Relaxed structures: β-Al0.25In0.5Ga1.25O3/β-AlIn0.5Ga0.5O3 on β-Al0.25In0.5Ga1.25O3(001)

Each layer is strained to the substrate's lattice, and an alloy is one ordered cell. In a superlattice, the layers' middles were held while the interfaces relaxed.

Bulk beta-AlIn0.5Ga0.5O3, strained in its (001) plane (AlIn0.5Ga0.5O3), relaxed in r2SCAN:
{"group": "P2/m", "cell": {"a": 5.793, "b": 3.117, "c": 12.562, "beta": 102.79}, "sites": [["Al", "2m", 0.2127, 0, 0.9192], ["Al", "2n", 0.2937, 0.5, 0.1428], ["Ga", "2n", 0.2033, 0.5, 0.4055], ["In", "2m", 0.3328, 0, 0.6676], ["O", "2m", 0.0974, 0, 0.1427], ["O", "2m", 0.2591, 0, 0.4874], ["O", "2m", 0.4523, 0, 0.8465], ["O", "2n", 0.0989, 0.5, 0.6708], ["O", "2n", 0.2523, 0.5, 0.9916], ["O", "2n", 0.3981, 0.5, 0.3053]]}

A superlattice of the two layers (13 Al, 17 Ga, 10 In and 60 O atoms), relaxed in r2SCAN:
100
Lattice="12.562 0 0 0 3.117 0 6.0601 0 28.5232" pbc="T T T"
O 1.713 0 0.571
O 8.291 1.558 0.579
Ga 11.248 0 1.224
Ga 4.809 1.558 1.169
O 5.756 0 1.49
O 12.2 1.558 1.492
Al 1.471 1.558 1.696
In 7.895 0 1.897
O 3.344 1.558 2.309
O 9.967 0 2.608
O 1.288 0 3.114
O 7.832 1.558 3.407
In 3.333 0 3.85
Ga 9.792 1.558 4.047
O 5.455 0 4.281
O 11.685 1.558 4.325
Ga 12.642 0 4.574
Ga 6.416 1.558 4.596
O 9.466 0 5.194
O 2.929 1.558 5.178
O 6.951 1.558 6.317
O 13.01 0 6.396
Ga 3.473 1.558 6.901
Ga 9.931 0 6.993
O 4.424 0 7.225
O 10.895 1.558 7.233
Al 12.726 1.558 7.493
In 6.567 0 7.64
O 2.038 1.558 8.085
O 8.644 0 8.365
O 12.535 0 8.885
O 6.509 1.558 9.156
In 14.592 0 9.616
Ga 8.467 1.558 9.805
O 4.144 0 10.038
O 10.366 1.558 10.074
Ga 11.323 0 10.336
Ga 5.1 1.558 10.36
O 14.179 1.558 10.942
O 8.138 0 10.952
O 5.642 1.558 12.085
O 11.68 0 12.162
Ga 8.603 0 12.75
Ga 14.73 1.558 12.662
O 3.128 0 12.982
O 9.568 1.558 12.972
Al 11.389 1.558 13.252
In 5.285 0 13.416
O 13.271 1.558 13.828
O 7.358 0 14.161
O 11.164 0 14.677
O 5.291 1.558 14.948
In 13.26 0 15.349
Al 7.194 1.558 15.568
O 15.415 0 15.743
O 9.052 1.558 15.779
Al 9.919 0 16.012
Ga 3.804 1.558 16.069
O 6.946 0 16.68
O 12.904 1.558 16.665
O 10.289 0 17.769
O 4.362 1.558 17.78
Al 7.338 0 18.429
Ga 13.46 1.558 18.376
O 14.416 0 18.689
O 8.197 1.558 18.65
Al 10.042 1.558 18.884
In 16.585 0 19.105
O 11.95 1.558 19.474
O 6.118 0 19.78
O 9.851 0 20.319
O 16.581 1.558 20.625
In 11.946 0 20.994
Al 5.926 1.558 21.215
O 14.115 0 21.41
O 7.772 1.558 21.449
Al 8.63 0 21.672
Ga 15.072 1.558 21.726
O 5.675 0 22.324
O 11.605 1.558 22.316
O 9.01 0 23.424
O 15.643 1.558 23.433
Ga 12.176 1.558 24.022
Al 6.056 0 24.076
O 13.13 0 24.337
O 6.913 1.558 24.304
Al 8.761 1.558 24.541
In 15.292 0 24.753
O 10.671 1.558 25.129
O 17.399 0 25.424
O 8.571 0 25.976
O 15.294 1.558 26.266
In 10.669 0 26.654
Al 17.215 1.558 26.838
O 12.838 0 27.07
O 6.496 1.558 27.121
Al 7.364 0 27.348
Ga 13.8 1.558 27.388
O 16.936 0 27.925
O 10.321 1.558 27.976
